Relaxed point defects in AgNa3Pd12 (Im-3m)

Each is one defect in a periodic cell, named by the atoms that it adds and removes. Nearby atoms may have rearranged, and its site needn't be the most stable one. Unless it was free, the lattice is the bulk crystal's, which may come from another functional.

One interstitial B atom (AgBNa3Pd12, net moment 1.2 μB), relaxed in r2SCAN with the lattice free:
17
Lattice="-4.0177 -4.0177 3.9951 3.9951 -4.0177 -4.0177 4.0177 -3.9951 4.0177" pbc="T T T"
Pd 1.913 -6.105 -0.042
Pd 5.951 -6.092 0.044
Na 3.938 -4.08 0.044
Pd 1.925 -2.067 0.044
Pd 1.913 -8.172 2.025
Pd 5.951 -8.086 2.037
Pd -0.154 -6.105 2.025
B 1.929 -6.088 2.041
Pd -0.068 -2.067 2.037
Pd 4.013 -6.072 2.058
Pd 1.946 -4.005 2.058
Na 3.938 -8.086 4.05
Pd 1.946 -6.072 4.125
Na -0.068 -4.08 4.05
Ag 3.949 -4.068 4.061
Pd 1.925 -8.086 6.063
Pd -0.068 -6.092 6.063
